Relaxed crystal structures

Al2SiO5 (P-1), relaxed in r2SCAN:
{"group": "P-1", "cell": {"a": 6.131, "b": 4.804, "c": 5.423, "alpha": 107.01, "beta": 79.54, "gamma": 81.85}, "sites": [["Al", "2i", 0.196, 0.4034, 0.3125], ["Al", "2i", 0.3845, 0.782, 0.1016], ["Si", "2i", 0.1538, 0.0397, 0.7113], ["O", "2i", 0.3006, 0.0853, 0.947], ["O", "2i", 0.2903, 0.0878, 0.4417], ["O", "2i", 0.9156, 0.2873, 0.8321], ["O", "2i", 0.092, 0.7049, 0.6434], ["O", "2i", 0.4684, 0.4823, 0.2235]]}

Al2SiO5 (P21/m), relaxed in r2SCAN:
{"group": "P2_1/m", "cell": {"a": 4.454, "b": 5.764, "c": 6.86, "beta": 84.12}, "sites": [["Al", "2a", 0, 0, 0], ["Al", "2e", 0.4475, 0.75, 0.273], ["Si", "2e", 0.4501, 0.25, 0.261], ["O", "4f", 0.2636, 0.0138, 0.2125], ["O", "2e", 0.7623, 0.25, 0.1124], ["O", "2e", 0.7911, 0.75, 0.1242], ["O", "2e", 0.5251, 0.25, 0.4807]]}
